Relaxed structures: C2/m Al2O3(100) on C2/c CaAl4O7(100)

3 cells of Al2O3(100) on 1 of CaAl4O7(100), with [001] along [001]; the film is strained by +1.8% and −3.0% in the plane and +1.0% along its normal. The learned potential PET-MAD placed the film on the substrate, for up to three pairs of terminations. DFT then relaxed up to 6 Å on each side of the interface, with the rest of the substrate held and the rest of the film rigid, and the same atoms of each slab alone.

The interface (72 Al, 6 Ca and 114 O atoms), relaxed in r2SCAN+rVV10:
192
Lattice="5.441 0 0 0 8.8619 0 0 0 53.76" pbc="T T F"
O 3.194 8.642 6.528
Ca 4.058 6.538 6.942
O 3.003 4.479 7.348
O 4.976 2.255 7.414
Al 4.218 0.773 7.6
O 0.117 5.064 7.579
Al 1.886 8.493 7.79
Al 4.449 3.763 8.001
Al 1.705 5.212 8.206
O 2.229 6.866 8.217
O 0.091 8.486 8.248
O 2.783 0.875 8.685
O 4.25 3.864 9.84
O 1.527 4.707 9.892
Al 0.106 8.076 10.136
Al 2.832 0.796 10.422
O 4.891 6.548 10.638
Al 5.406 4.893 10.746
Al 2.738 3.845 10.819
O 1.686 8.389 10.822
O 4.463 0.391 10.856
O 2.262 2.237 11.139
Ca 0.402 1.705 12.274
O 0.402 4.14 12.274
O 3.123 4.722 12.274
Ca 3.123 7.157 12.274
O 1.822 0.466 13.685
O 4.116 2.263 13.734
O 1.395 6.599 13.734
O 4.542 8.396 13.685
Al 3.604 3.909 13.751
Al 0.884 4.953 13.751
Al 3.436 0.766 14.279
Al 0.715 8.095 14.279
O 2.036 3.926 14.642
O 4.756 4.936 14.642
O 3.329 0.505 16.048
O 0.608 8.357 16.048
Al 1.929 3.664 16.411
Al 4.649 5.197 16.411
Al 1.76 0.522 16.939
Al 4.481 8.34 16.939
O 1.249 2.168 16.956
O 3.543 3.965 17.005
O 0.822 4.897 17.005
O 3.97 6.694 16.956
O 4.962 0.291 18.417
Ca 4.962 2.726 18.417
Ca 2.242 6.136 18.417
O 2.242 8.571 18.417
O 3.117 2.189 19.583
O 0.929 4.045 19.849
Al 2.595 0.586 19.873
O 3.708 4.889 19.882
O 0.475 6.757 20.047
Al 5.365 8.405 19.952
Al 2.554 3.633 20.294
Al 5.287 5.226 20.545
O 1.08 0.584 20.845
O 3.792 8.559 20.779
O 2.605 3.572 22.04
O 3.085 6.392 22.414
O 5.323 4.826 22.467
Al 3.592 8.046 22.463
Al 0.868 0.65 22.687
Al 3.535 4.822 22.894
Al 1.177 3.643 23.128
O 5.175 8.242 23.055
O 0.4 2.176 23.269
O 2.3 8.769 23.33
Ca 1.152 6.72 23.674
O 2.266 4.643 24.188
O 3.675 3.275 26.038
O 3.657 6.324 25.974
O 1.199 6.385 25.986
O 1.265 0.368 26.097
O 3.671 0.382 26.079
O 1.23 3.261 26.103
Al 2.454 4.745 26.068
Al 2.463 1.83 26.283
Al 2.498 7.82 26.311
Al 5.142 6.303 26.949
Al 5.182 0.382 26.965
Al 5.158 3.304 26.974
O 5.138 4.818 27.91
O 5.138 7.761 27.948
O 5.141 1.84 27.969
O 2.463 4.82 27.987
O 2.479 1.843 28.104
O 2.475 7.756 28.108
Al 2.441 3.356 28.983
Al 2.44 6.254 29.006
Al 2.445 0.376 29.057
Al 5.248 1.855 29.835
O 0.937 3.345 29.847
Al 5.236 4.808 29.822
Al 5.244 7.757 29.834
O 0.933 0.371 29.885
O 0.935 6.274 29.858
O 3.916 0.37 30.018
O 3.903 3.345 29.991
O 3.905 6.27 29.998
O 5.059 1.856 31.758
O 5.059 4.81 31.758
O 5.059 7.764 31.758
Al 3.721 0.37 31.925
O 2.584 1.846 31.916
Al 3.721 3.324 31.925
O 2.584 4.8 31.916
Al 3.721 6.278 31.925
O 2.584 7.754 31.916
Al 1.075 1.843 32.772
Al 1.075 4.797 32.772
Al 1.075 7.751 32.772
O 1.032 0.367 33.732
O 1.032 3.321 33.732
O 1.032 6.274 33.732
O 3.862 0.378 33.793
O 3.862 3.332 33.793
O 3.862 6.286 33.793
Al 3.821 1.856 34.753
Al 3.821 4.81 34.753
Al 3.821 7.764 34.753
Al 1.174 0.374 35.599
O 2.31 1.851 35.606
Al 1.174 3.328 35.599
O 2.31 4.805 35.606
Al 1.174 6.282 35.599
O 2.31 7.759 35.606
O 5.277 1.846 35.767
O 5.277 4.8 35.767
O 5.277 7.754 35.767
O 1.001 0.379 37.516
O 1.001 3.333 37.516
O 1.001 6.287 37.516
O 3.966 0.369 37.674
Al 5.103 1.847 37.683
O 3.966 3.323 37.674
Al 5.103 4.801 37.683
O 3.966 6.277 37.674
Al 5.103 7.755 37.683
Al 2.458 0.366 38.53
Al 2.458 3.32 38.53
Al 2.458 6.274 38.53
O 2.414 1.844 39.49
O 2.414 4.798 39.49
O 2.414 7.752 39.49
O 5.244 1.855 39.551
O 5.244 4.809 39.551
O 5.244 7.763 39.551
Al 5.203 0.379 40.511
Al 5.203 3.333 40.511
Al 5.203 6.287 40.511
O 3.692 0.374 41.364
Al 2.556 1.851 41.357
O 3.692 3.328 41.364
Al 2.556 4.805 41.357
O 3.692 6.282 41.364
Al 2.556 7.759 41.357
O 1.218 0.369 41.525
O 1.218 3.323 41.525
O 1.218 6.277 41.525
O 2.373 1.848 43.267
O 2.373 4.802 43.267
O 2.373 7.756 43.267
O 5.357 1.846 43.4
O 5.357 4.8 43.4
O 5.357 7.754 43.4
Al 1.045 0.369 43.461
Al 1.045 3.323 43.461
Al 1.045 6.277 43.461
Al 3.845 1.847 44.236
Al 3.845 4.801 44.236
Al 3.845 7.755 44.236
O 3.812 0.37 45.179
O 3.812 3.324 45.179
O 3.812 6.278 45.179
O 1.144 0.369 45.353
O 1.144 3.323 45.353
O 1.144 6.277 45.353
Al 1.125 1.846 46.351
Al 1.125 4.8 46.351
Al 1.125 7.754 46.351
Al 3.836 0.371 47.002
Al 3.836 3.325 47.002
Al 3.836 6.279 47.002
O 2.647 1.847 47.247
O 5.033 1.847 47.224
O 2.647 4.801 47.247
O 5.033 4.801 47.224
O 2.647 7.755 47.247
O 5.033 7.755 47.224

The strained slab of C2/m Al2O3(100) alone (48 Al and 72 O atoms), relaxed in r2SCAN+rVV10:
120
Lattice="5.441 0 0 0 8.8619 0 0 0 34.56" pbc="T T F"
O 1.244 0.377 6.697
O 3.637 0.377 6.67
O 1.244 3.331 6.697
O 3.636 3.331 6.671
O 1.244 6.285 6.697
O 3.636 6.285 6.671
Al 2.444 1.854 6.914
Al 2.444 4.808 6.914
Al 2.444 7.762 6.914
Al 5.154 0.377 7.569
Al 5.154 3.331 7.569
Al 5.154 6.285 7.569
O 5.135 1.854 8.564
O 5.135 4.808 8.564
O 5.134 7.762 8.564
O 2.466 1.854 8.734
O 2.466 4.808 8.734
O 2.466 7.762 8.734
Al 2.434 0.377 9.676
Al 2.434 3.331 9.676
Al 2.434 6.285 9.676
O 0.923 0.377 10.508
Al 5.234 1.854 10.461
O 0.923 3.331 10.508
Al 5.234 4.808 10.46
O 0.923 6.285 10.508
Al 5.234 7.762 10.46
O 3.905 0.376 10.646
O 3.905 3.33 10.646
O 3.905 6.284 10.646
O 5.059 1.857 12.397
O 5.059 4.811 12.397
O 5.059 7.765 12.397
Al 3.721 0.371 12.564
O 2.584 1.848 12.555
Al 3.721 3.325 12.564
O 2.584 4.802 12.555
Al 3.721 6.279 12.564
O 2.584 7.756 12.555
Al 1.075 1.845 13.411
Al 1.075 4.798 13.411
Al 1.075 7.752 13.411
O 1.032 0.368 14.371
O 3.861 0.38 14.432
O 1.032 3.322 14.371
O 3.861 3.334 14.432
O 1.032 6.276 14.371
O 3.861 6.288 14.432
Al 3.82 1.857 15.392
Al 3.82 4.811 15.392
Al 3.82 7.765 15.392
Al 1.174 0.375 16.238
O 2.31 1.853 16.245
Al 1.174 3.329 16.238
O 2.31 4.807 16.245
Al 1.174 6.283 16.238
O 2.31 7.761 16.245
O 5.277 1.848 16.406
O 5.277 4.802 16.406
O 5.277 7.756 16.406
O 1 0.38 18.155
O 1 3.334 18.155
O 1 6.288 18.155
O 3.966 0.371 18.313
Al 5.103 1.848 18.322
O 3.966 3.325 18.313
Al 5.103 4.802 18.322
O 3.966 6.279 18.313
Al 5.103 7.756 18.322
Al 2.457 0.367 19.169
Al 2.457 3.321 19.169
Al 2.457 6.276 19.169
O 2.414 1.845 20.129
O 2.414 4.799 20.129
O 2.414 7.753 20.129
O 5.244 1.857 20.19
O 5.244 4.811 20.19
O 5.244 7.765 20.19
Al 5.203 0.38 21.15
Al 5.203 3.334 21.15
Al 5.203 6.288 21.15
O 3.692 0.376 22.003
Al 2.556 1.852 21.996
O 3.692 3.33 22.003
Al 2.556 4.806 21.996
O 3.692 6.284 22.003
Al 2.556 7.76 21.996
O 1.218 0.371 22.164
O 1.218 3.325 22.164
O 1.218 6.279 22.164
O 2.373 1.85 23.906
O 2.373 4.804 23.906
O 2.373 7.758 23.906
O 5.357 1.848 24.039
O 5.357 4.802 24.039
O 5.357 7.755 24.039
Al 1.045 0.371 24.1
Al 1.045 3.325 24.1
Al 1.045 6.279 24.1
Al 3.845 1.848 24.875
Al 3.845 4.802 24.875
Al 3.845 7.756 24.875
O 3.812 0.371 25.818
O 3.812 3.325 25.818
O 3.812 6.279 25.818
O 1.144 0.37 25.992
O 1.144 3.325 25.992
O 1.144 6.278 25.992
Al 1.125 1.848 26.99
Al 1.125 4.802 26.99
Al 1.125 7.756 26.99
Al 3.836 0.373 27.641
Al 3.836 3.327 27.641
Al 3.836 6.281 27.641
O 2.647 1.849 27.886
O 5.033 1.848 27.863
O 2.647 4.803 27.886
O 5.033 4.802 27.863
O 2.647 7.757 27.886
O 5.033 7.756 27.863
